Relaxed structures: I4/mcm Zr2Si(001) on P42/mnm IrO2(110)

1 cell of Zr2Si(001) on 2 of IrO2(110), with [010] along [001]; the film is strained by −4.5% and −4.6% in the plane and +4.1% along its normal. The learned potential PET-MAD placed the film on the substrate, for up to three pairs of terminations. DFT then relaxed up to 6 Å on each side of the interface, with the rest of the substrate held and the rest of the film rigid, and the same atoms of each slab alone.

The interface (16 Ir, 32 O, 10 Si and 20 Zr atoms), relaxed in r2SCAN+rVV10:
78
Lattice="6.3177 0 0 0 6.3217 0 0 0 38.4" pbc="T T F"
O 0 0.019 6.586
O 3.158 0.019 6.586
Ir 1.58 0.017 7.733
Ir 4.739 0.017 7.733
O 1.579 1.975 7.699
O 4.738 1.975 7.699
O 1.58 4.38 7.693
O 4.739 4.38 7.693
Ir 0 3.179 7.819
Ir 3.159 3.179 7.819
O 3.158 0.012 8.985
O 6.317 0.012 8.985
O 0 3.142 9.736
O 3.158 3.142 9.736
O 1.579 1.211 10.931
O 4.738 1.211 10.931
Ir 1.579 3.159 10.934
Ir 4.738 3.159 10.934
O 1.58 5.105 10.922
O 4.739 5.105 10.922
Ir 0 6.32 10.929
Ir 3.159 6.32 10.929
O 0 3.161 12.154
O 3.159 3.161 12.154
O 0 0 12.897
O 3.159 0 12.897
Ir 1.581 0.001 14.124
Ir 4.74 0.003 14.124
O 1.587 1.953 14.141
O 4.742 1.955 14.144
Ir 0.011 3.173 14.088
Ir 3.165 3.179 14.092
O 1.583 4.385 14.05
O 4.747 4.385 14.06
O 0.002 6.269 15.348
O 3.159 6.289 15.344
O 0.029 3.346 16.023
O 3.162 3.474 16.034
O 1.581 1.282 17.222
O 4.744 1.293 17.182
Ir 1.601 3.261 17.224
Ir 4.751 3.291 17.188
Ir 0 0.089 17.481
Ir 3.164 0.132 17.482
O 1.586 5.178 17.774
O 4.734 5.194 17.793
O 0.025 2.928 18.579
O 3.193 3.183 18.563
Zr 4.632 1.775 19.349
Zr 1.492 1.392 19.438
Zr 0.353 4.665 19.672
Zr 3.498 5.131 19.736
Si 5.548 0.149 21.226
Si 2.243 3.296 21.258
Zr 3.356 1.129 22.463
Zr 4.582 4.241 22.502
Zr 1.423 5.537 22.535
Zr 0.14 2.314 22.556
Si 2.35 3.299 23.825
Si 5.511 0.123 23.893
Zr 1.39 1.147 25.235
Zr 4.51 2.325 25.233
Zr 0.211 4.268 25.234
Zr 3.328 5.445 25.229
Si 5.516 0.135 26.547
Si 2.36 3.297 26.668
Zr 3.353 1.112 27.992
Zr 0.175 2.301 27.989
Zr 4.543 4.291 27.991
Zr 1.367 5.482 27.99
Si 2.358 3.299 29.338
Si 5.519 0.136 29.366
Zr 1.333 1.166 30.72
Zr 4.491 2.272 30.716
Zr 0.23 4.325 30.722
Zr 3.384 5.43 30.72
Si 5.516 0.14 31.896
Si 2.361 3.297 31.897

The strained slab of I4/mcm Zr2Si(001) alone (10 Si and 20 Zr atoms), relaxed in r2SCAN+rVV10:
30
Lattice="6.3177 0 0 0 6.3217 0 0 0 25.6" pbc="T T F"
Zr 1.511 1.149 6.723
Zr 4.662 2.233 6.724
Zr 0.427 4.301 6.724
Zr 3.577 5.385 6.724
Si 5.703 0.106 8.05
Si 2.544 3.267 8.084
Zr 3.536 1.083 9.427
Zr 0.361 2.274 9.427
Zr 4.728 4.26 9.427
Zr 1.553 5.451 9.427
Si 5.703 0.107 10.823
Si 2.544 3.267 10.754
Zr 1.575 1.118 12.181
Zr 4.695 2.296 12.179
Zr 0.396 4.24 12.181
Zr 3.513 5.417 12.176
Si 5.701 0.106 13.493
Si 2.545 3.268 13.614
Zr 3.538 1.083 14.938
Zr 0.359 2.273 14.936
Zr 4.728 4.263 14.937
Zr 1.552 5.453 14.936
Si 5.704 0.107 16.312
Si 2.543 3.27 16.285
Zr 1.518 1.138 17.666
Zr 4.676 2.243 17.663
Zr 0.415 4.297 17.668
Zr 3.569 5.401 17.666
Si 5.701 0.112 18.843
Si 2.546 3.269 18.844

The interface (16 Ir, 32 O, 10 Si and 20 Zr atoms), relaxed in r2SCAN+rVV10:
78
Lattice="6.3177 0 0 0 6.3217 0 0 0 40.32" pbc="T T F"
O 0 0.019 7.324
O 3.158 0.019 7.324
O 1.579 1.975 8.437
O 4.738 1.975 8.437
O 1.58 4.38 8.431
O 4.739 4.38 8.431
Ir 1.58 0.017 8.472
Ir 4.739 0.017 8.472
Ir 0 3.179 8.557
Ir 3.159 3.179 8.557
O 3.158 0.012 9.723
O 6.317 0.012 9.723
O 0 3.142 10.474
O 3.158 3.142 10.474
O 1.579 1.211 11.669
O 4.738 1.211 11.669
Ir 1.579 3.159 11.672
Ir 4.738 3.159 11.672
O 1.58 5.105 11.661
O 4.739 5.105 11.661
Ir 0 6.32 11.667
Ir 3.159 6.32 11.667
O 0 3.161 12.892
O 3.159 3.161 12.892
O 0 0 13.635
O 3.159 0 13.635
Ir 1.579 0 14.836
O 1.577 1.949 14.834
O 4.739 1.949 14.833
Ir 0.002 3.164 14.838
Ir 3.156 3.158 14.838
O 1.581 4.373 14.833
O 4.737 4.373 14.833
Ir 4.738 0 14.865
O 0.057 0.022 16.06
O 3.101 6.3 16.059
O 3.136 3.119 16.779
O 0.02 3.206 16.779
O 4.722 1.206 17.67
O 4.75 5.118 17.673
Ir 4.737 3.162 17.939
Ir 1.578 3.163 18.019
Ir 6.276 0.03 18.129
Ir 3.194 6.295 18.127
O 1.605 1.215 18.442
O 1.549 5.11 18.446
O 3.172 3.003 19.287
O 6.302 3.321 19.286
Si 4.732 0.003 19.849
Zr 2.559 1.303 20.556
Zr 0.583 5.025 20.558
Zr 5.836 2.139 20.914
Zr 3.617 4.192 20.915
Si 4.729 0.004 22.238
Si 1.57 3.163 22.315
Zr 0.591 0.955 23.586
Zr 3.771 2.187 23.591
Zr 5.686 4.142 23.591
Zr 2.548 5.374 23.586
Si 4.728 0.002 24.964
Si 1.57 3.164 24.967
Zr 2.58 0.976 26.329
Zr 5.697 2.153 26.324
Zr 3.759 4.176 26.329
Zr 0.561 5.354 26.328
Si 4.729 0.004 27.719
Si 1.568 3.165 27.686
Zr 0.577 0.993 29.084
Zr 3.743 2.171 29.084
Zr 5.715 4.158 29.085
Zr 2.561 5.339 29.083
Si 1.57 3.168 30.39
Si 4.728 0.005 30.473
Zr 2.559 1.059 31.772
Zr 5.78 2.175 31.775
Zr 3.673 4.158 31.78
Zr 0.576 5.272 31.78
Si 4.726 0.009 32.976

The strained slab of I4/mcm Zr2Si(001) alone (10 Si and 20 Zr atoms), relaxed in r2SCAN+rVV10:
30
Lattice="6.3177 0 0 0 6.3217 0 0 0 26.88" pbc="T T F"
Si 4.72 0.006 6.74
Zr 2.55 1.064 7.982
Zr 5.778 2.175 7.982
Zr 3.662 4.156 7.981
Zr 0.571 5.266 7.981
Si 4.72 0.004 9.261
Si 1.561 3.166 9.348
Zr 0.565 0.986 10.676
Zr 3.74 2.168 10.676
Zr 5.7 4.163 10.676
Zr 2.558 5.345 10.677
Si 4.72 0.004 12.05
Si 1.562 3.166 12.067
Zr 2.571 0.977 13.438
Zr 5.689 2.154 13.433
Zr 3.751 4.177 13.439
Zr 0.553 5.355 13.437
Si 4.721 0.005 14.828
Si 1.56 3.167 14.795
Zr 0.569 0.994 16.193
Zr 3.734 2.173 16.193
Zr 5.707 4.16 16.194
Zr 2.553 5.34 16.192
Si 1.562 3.169 17.499
Si 4.72 0.006 17.582
Zr 2.551 1.06 18.881
Zr 5.772 2.176 18.884
Zr 3.664 4.159 18.889
Zr 0.568 5.274 18.889
Si 4.718 0.011 20.085
